Relaxed surfaces of ThSc2Co (Cmcm)

Miller indices refer to the conventional cell with roughly a = 3.5 Å, b = 11.3 Å, c = 9.2 Å. A slab's termination, or an adsorbate's site, needn't be the most stable one. Unless it was free, the lattice is the bulk crystal's, which may come from another functional.

A (001) slab (4 Co, 8 Sc and 4 Th atoms), relaxed in r2SCAN+rVV10:
16
Lattice="3.5079 0 0 1.754 5.6582 0 0 0 32.2057" pbc="T T F"
Sc 3.508 1.676 8.027
Th 3.508 4.798 9.208
Co 1.754 2.831 9.603
Sc 3.508 1.57 11.042
Sc 1.754 4.024 12.205
Th 1.754 0.883 13.919
Co 3.508 2.815 13.861
Sc 1.754 4.017 15.421
Sc 3.508 1.641 16.785
Co 1.754 2.844 18.345
Th 3.508 4.776 18.286
Sc 3.508 1.634 20
Sc 1.754 4.089 21.164
Co 3.508 2.828 22.603
Th 1.754 0.861 22.997
Sc 1.754 3.982 24.179

A (132) slab (10 Co, 20 Sc and 10 Th atoms), relaxed in r2SCAN+rVV10:
40
Lattice="7.7268 0 0 -2.949 10.3084 0 0 0 25.6884" pbc="T T F"
Th 5.05 3.587 7.763
Sc 4.034 0.044 8.048
Co -0.365 3.923 8.216
Sc 1.768 5.285 8.233
Sc -1.081 6.487 8.624
Sc 7.199 1.181 8.739
Co 1.051 8.121 9.106
Th 3.495 8.075 9.074
Co 5.007 2.003 9.722
Th 2.385 2.438 10.009
Sc -1.165 9.283 10.139
Sc -0.729 3.855 10.57
Sc 4.124 5.272 10.762
Sc 1.782 10.12 11.056
Th 1.132 6.668 11.222
Co -1.556 6.94 11.151
Th 0.076 0.972 12.226
Co 2.647 1.009 12.242
Sc 4.127 7.965 12.43
Sc 4.648 2.61 12.604
Sc 1.81 3.924 13.084
Sc -0.618 8.877 13.258
Co 3.811 5.525 13.447
Th -1.344 5.562 13.463
Co -2.662 9.902 14.537
Th 2.377 10.174 14.466
Sc 1.728 6.722 14.632
Sc 2.335 1.262 14.926
Sc -0.539 2.679 15.118
Sc 4.674 7.559 15.55
Th 4.074 4.096 15.679
Co 1.451 4.531 15.966
Co 2.458 8.721 16.582
Th 0.014 8.767 16.615
Sc -0.741 5.353 16.949
Sc 7.539 0.047 17.065
Sc 4.69 1.248 17.455
Co 6.823 2.611 17.472
Sc 2.424 6.49 17.64
Th 1.408 2.947 17.926

A (061) slab (12 Co, 24 Sc and 12 Th atoms), relaxed in r2SCAN+rVV10 with the first 19 atoms held:
48
Lattice="3.5079 0 0 1.754 27.4012 0 0 0 28.2352" pbc="T T F"
Co 1.754 9.476 12.446
Sc 1.754 15.655 12.387
Th 3.508 18.621 12.501
Sc 3.508 2.043 12.804
Sc 1.754 12.543 13.043
Th 3.508 23.366 13.346
Co 3.508 5.11 13.401
Sc 1.754 26.332 13.461
Sc 1.754 6.911 14.232
Co 1.754 0.732 14.292
Th 3.508 9.877 14.346
Sc 1.754 20.7 14.649
Sc 1.754 3.799 14.889
Th 3.508 14.622 15.192
Co 1.754 23.767 15.246
Sc 1.754 17.588 15.306
Co 3.508 19.388 16.137
Sc 3.508 25.568 16.078
Th 3.508 1.133 16.192
Th 1.754 22.491 7.87
Sc 3.508 25.423 7.954
Sc 3.508 19.627 9.135
Co 1.754 26.562 9.239
Th 1.754 13.612 9.711
Co 3.508 22.448 9.655
Sc 3.508 16.513 9.808
Th 1.754 0.377 10.486
Co 1.754 18.329 10.579
Sc 1.754 24.445 10.577
Sc 3.508 10.824 11.018
Sc 1.754 21.262 11.194
Co 3.508 13.755 11.514
Th 1.754 4.68 11.557
Sc 3.508 7.691 11.642
Sc 1.754 11.959 16.566
Sc 3.508 22.472 16.696
Th 3.508 5.776 17.042
Sc 1.754 8.764 17.148
Co 1.754 15.134 17.058
Sc 3.508 16.875 17.886
Th 1.754 19.854 17.924
Co 3.508 10.503 18.094
Sc 1.754 3.307 18.263
Sc 3.508 13.78 18.516
Co 1.754 6.343 19.021
Sc 3.508 8.155 19.738
Th 1.754 11.211 19.766
Sc 3.508 5.086 20.275

A (023) slab (8 Co, 16 Sc and 8 Th atoms), relaxed in r2SCAN+rVV10:
32
Lattice="3.5079 0 0 1.754 19.1835 0 0 0 24.8611" pbc="T T F"
Th 3.508 16.876 8.283
Sc 1.754 1.099 8.369
Sc 1.754 4.667 8.431
Co 3.508 6.447 8.42
Th 1.754 8.187 8.449
Sc 3.508 11.186 8.464
Sc 1.754 13.891 8.783
Co 1.754 18.484 9.231
Co 1.754 11.456 10.232
Th 3.508 2.738 10.699
Sc 3.508 6.187 10.89
Sc 3.508 9.641 11.155
Sc 1.754 16.17 11.168
Sc 3.508 18.856 11.167
Th 3.508 13.167 11.436
Co 1.754 4.268 11.834
Co 3.508 16.602 13.027
Th 1.754 7.703 13.425
Sc 1.754 2.014 13.694
Sc 3.508 4.7 13.693
Sc 1.754 11.229 13.706
Sc 1.754 14.683 13.971
Th 1.754 18.132 14.162
Co 3.508 9.414 14.629
Co 3.508 2.387 15.63
Sc 3.508 6.98 16.078
Sc 1.754 9.684 16.397
Th 3.508 12.683 16.412
Co 1.754 14.423 16.441
Sc 3.508 16.203 16.43
Sc 1.754 0.587 16.492
Th 1.754 3.995 16.578

A (130) slab (8 Co, 16 Sc and 8 Th atoms), relaxed in r2SCAN+rVV10:
32
Lattice="7.7268 0 0 0 8.9369 0 0 0 24.6331" pbc="T T F"
Th 1.061 2.234 7.936
Co 6.465 2.234 8.03
Sc 4.229 0.651 8.31
Sc 4.229 3.818 8.31
Sc 7.007 5.099 8.709
Sc 7.007 8.307 8.709
Th 2.494 6.703 9.057
Co 4.982 6.703 9.135
Co 3.751 2.234 10.265
Th 6.458 2.234 10.492
Sc 1.757 0.635 10.832
Sc 1.757 3.834 10.832
Sc 4.701 5.104 11.179
Sc 4.701 8.301 11.179
Th 0.056 6.703 11.637
Co 2.638 6.703 11.642
Co 1.431 2.234 12.991
Th 4.013 2.234 12.997
Sc 7.096 0.636 13.454
Sc 7.096 3.833 13.454
Sc 2.312 5.103 13.801
Sc 2.312 8.302 13.801
Th 5.338 6.703 14.141
Co 0.319 6.703 14.368
Co 6.814 2.234 15.498
Th 1.576 2.234 15.576
Sc 4.789 0.63 15.924
Sc 4.789 3.838 15.924
Sc 7.567 5.119 16.323
Sc 7.567 8.286 16.323
Co 5.331 6.703 16.603
Th 3.009 6.703 16.698

A (025) slab (12 Co, 24 Sc and 12 Th atoms), relaxed in r2SCAN+rVV10:
48
Lattice="3.5079 0 0 1.754 29.6691 0 0 0 27.3029" pbc="T T F"
Sc 3.508 7.548 8.032
Th 3.508 4.198 8.478
Co 1.754 5.955 9.141
Sc 1.754 1.409 9.488
Sc 1.754 28.367 9.603
Sc 1.754 12.927 9.739
Th 1.754 9.593 9.938
Th 3.508 25.423 10.099
Co 1.754 23.697 10.365
Sc 3.508 21.948 10.681
Co 3.508 11.354 10.877
Sc 3.508 6.727 10.983
Sc 3.508 18.409 11.292
Co 3.508 28.953 11.3
Sc 1.754 4.071 11.451
Th 3.508 15.047 11.583
Th 3.508 1.172 12.23
Co 1.754 16.811 12.476
Sc 1.754 27.328 12.515
Sc 1.754 12.145 12.674
Sc 1.754 23.886 12.838
Sc 3.508 9.474 13.013
Co 3.508 4.827 13.195
Th 1.754 20.455 13.253
Th 1.754 6.533 14.049
Co 3.508 22.161 14.108
Sc 3.508 17.515 14.29
Sc 1.754 3.103 14.465
Sc 1.754 14.844 14.629
Co 1.754 10.178 14.827
Sc 3.508 29.33 14.788
Th 3.508 25.817 15.073
Th 3.508 11.942 15.72
Sc 1.754 22.918 15.852
Sc 3.508 8.58 16.011
Co 1.754 27.705 16.003
Sc 3.508 20.261 16.32
Co 3.508 15.635 16.426
Sc 3.508 5.041 16.622
Co 1.754 3.292 16.938
Th 3.508 1.565 17.203
Th 1.754 17.395 17.365
Sc 1.754 14.062 17.564
Sc 3.508 28.291 17.699
Sc 1.754 25.58 17.815
Co 1.754 21.034 18.162
Th 3.508 22.791 18.824
Sc 3.508 19.441 19.271

A (061) slab (12 Co, 24 Sc and 12 Th atoms), relaxed in r2SCAN+rVV10:
48
Lattice="3.5079 0 0 1.754 27.4012 0 0 0 29.5382" pbc="T T F"
Th 1.754 22.346 8.053
Sc 3.508 19.532 9.154
Th 1.754 13.324 9.698
Sc 3.508 16.427 9.846
Co 3.508 22.648 9.806
Co 1.754 18.234 10.62
Sc 1.754 24.445 10.648
Sc 3.508 10.744 11.038
Sc 1.754 21.256 11.214
Co 3.508 14.085 11.338
Th 1.754 4.561 11.576
Sc 3.508 7.643 11.67
Sc 1.754 15.736 12.391
Co 1.754 9.365 12.517
Th 3.508 18.651 12.537
Sc 3.508 1.947 12.805
Sc 1.754 12.607 12.88
Co 3.508 5.231 13.254
Th 3.508 23.356 13.355
Sc 1.754 26.289 13.478
Sc 1.754 6.989 14.201
Co 1.754 0.667 14.329
Th 3.508 10.048 14.339
Sc 1.754 3.768 14.769
Sc 1.754 20.731 14.769
Th 3.508 14.451 15.199
Co 1.754 23.832 15.21
Sc 1.754 17.51 15.337
Sc 3.508 25.611 16.06
Th 3.508 1.143 16.183
Co 3.508 19.267 16.284
Sc 1.754 11.892 16.658
Sc 3.508 22.552 16.733
Th 3.508 5.848 17.002
Co 1.754 15.134 17.021
Sc 1.754 8.762 17.147
Sc 3.508 16.856 17.868
Th 1.754 19.938 17.963
Co 3.508 10.414 18.2
Sc 1.754 3.243 18.324
Sc 3.508 13.755 18.5
Sc 1.754 0.054 18.89
Co 1.754 6.265 18.918
Co 3.508 1.851 19.732
Sc 3.508 8.072 19.693
Th 1.754 11.175 19.84
Sc 3.508 4.967 20.384
Th 1.754 2.153 21.485

A (012) slab (10 Co, 20 Sc and 10 Th atoms), relaxed in r2SCAN+rVV10:
40
Lattice="3.5079 0 0 0 24.3335 0 0 0 26.008" pbc="T T F"
Sc 0 6.99 8
Th 0 3.612 8.207
Sc 1.754 0.747 9.032
Co 1.754 5.32 8.989
Sc 0 22.36 8.976
Th 1.754 19.378 9.278
Co 0 17.638 9.423
Sc 1.754 15.871 9.618
Th 1.754 8.927 10.043
Sc 1.754 12.295 9.989
Co 1.754 22.829 10.705
Sc 0 5.964 10.877
Co 0 10.615 11.066
Sc 1.754 3.272 11.162
Th 0 0.321 11.749
Sc 0 21.12 11.809
Sc 0 17.657 11.903
Th 0 14.205 12.084
Sc 1.754 11.206 12.916
Co 0 3.902 12.954
Sc 0 8.544 13.092
Co 1.754 15.848 13.054
Th 1.754 5.545 13.924
Sc 1.754 2.093 14.105
Sc 1.754 22.963 14.199
Th 1.754 19.429 14.259
Sc 0 16.478 14.846
Co 1.754 9.135 14.942
Sc 1.754 13.786 15.131
Co 0 21.254 15.303
Sc 0 7.454 16.019
Th 0 10.823 15.965
Sc 0 3.879 16.39
Co 1.754 2.112 16.585
Th 0 0.371 16.73
Co 0 14.43 17.019
Sc 0 19.003 16.976
Sc 1.754 21.723 17.032
Th 1.754 16.138 17.801
Sc 1.754 12.759 18.008

A (041) slab (8 Co, 16 Sc and 8 Th atoms), relaxed in r2SCAN+rVV10 with the first 14 atoms held:
32
Lattice="3.5079 0 0 1.754 18.748 0 0 0 27.3509" pbc="T T F"
Sc 3.508 15.09 11.449
Sc 1.754 7.073 11.467
Th 3.508 4.11 11.645
Co 3.508 8.947 12.117
Sc 3.508 12.058 12.409
Sc 1.754 1.585 13.204
Co 1.754 4.697 13.497
Th 1.754 9.533 13.968
Sc 3.508 6.57 14.147
Sc 3.508 17.301 14.164
Th 1.754 14.338 14.342
Co 3.508 0.427 14.814
Sc 3.508 3.538 15.106
Sc 3.508 11.813 15.902
Sc 1.754 18.532 7.963
Sc 1.754 15.53 8.784
Th 3.508 12.555 9.062
Co 3.508 17.402 9.328
Sc 1.754 1.706 9.825
Sc 1.754 10.09 10.551
Co 1.754 13.259 10.75
Th 1.754 18.094 11.26
Co 3.508 14.922 16.21
Th 1.754 1.038 16.606
Sc 3.508 8.734 16.844
Sc 1.754 16.772 16.824
Th 1.754 5.435 17.252
Co 1.754 10.826 17.558
Sc 1.754 13.706 17.753
Co 3.508 6.768 18.387
Th 3.508 10.979 19.331
Sc 1.754 8.039 19.545

A (025) slab (12 Co, 24 Sc and 12 Th atoms), relaxed in r2SCAN+rVV10:
48
Lattice="3.5079 0 0 1.754 29.6691 0 0 0 25.5985" pbc="T T F"
Sc 3.508 7.599 7.98
Sc 3.508 22.947 8.179
Th 3.508 4.233 8.387
Th 1.754 20.069 8.47
Co 3.508 18.323 8.762
Sc 1.754 16.556 9.044
Co 1.754 5.989 9.073
Sc 1.754 1.403 9.361
Sc 1.754 13.02 9.631
Sc 1.754 28.311 9.665
Th 1.754 9.666 9.897
Co 1.754 23.445 10.029
Th 3.508 25.446 10.355
Co 3.508 11.413 10.817
Sc 3.508 6.771 10.911
Sc 3.508 21.809 10.987
Sc 3.508 18.45 11.219
Co 3.508 29 11.307
Sc 1.754 4.122 11.35
Th 3.508 15.037 11.617
Th 3.508 1.251 12.087
Co 1.754 16.732 12.485
Sc 1.754 12.114 12.628
Sc 1.754 27.394 12.66
Sc 1.754 23.868 12.938
Sc 3.508 9.479 12.971
Co 3.508 4.862 13.113
Th 1.754 20.342 13.511
Th 1.754 6.556 13.982
Sc 3.508 17.471 14.248
Co 3.508 22.262 14.292
Sc 1.754 3.144 14.379
Sc 3.508 29.454 14.612
Sc 1.754 14.822 14.687
Co 1.754 10.181 14.782
Th 3.508 25.816 15.243
Co 1.754 27.818 15.569
Th 3.508 11.927 15.701
Sc 1.754 22.951 15.933
Sc 3.508 8.574 15.967
Sc 3.508 20.19 16.238
Co 3.508 15.604 16.526
Sc 3.508 5.038 16.555
Co 1.754 3.27 16.837
Th 3.508 1.525 17.128
Th 1.754 17.36 17.212
Sc 3.508 28.316 17.42
Sc 1.754 13.995 17.619
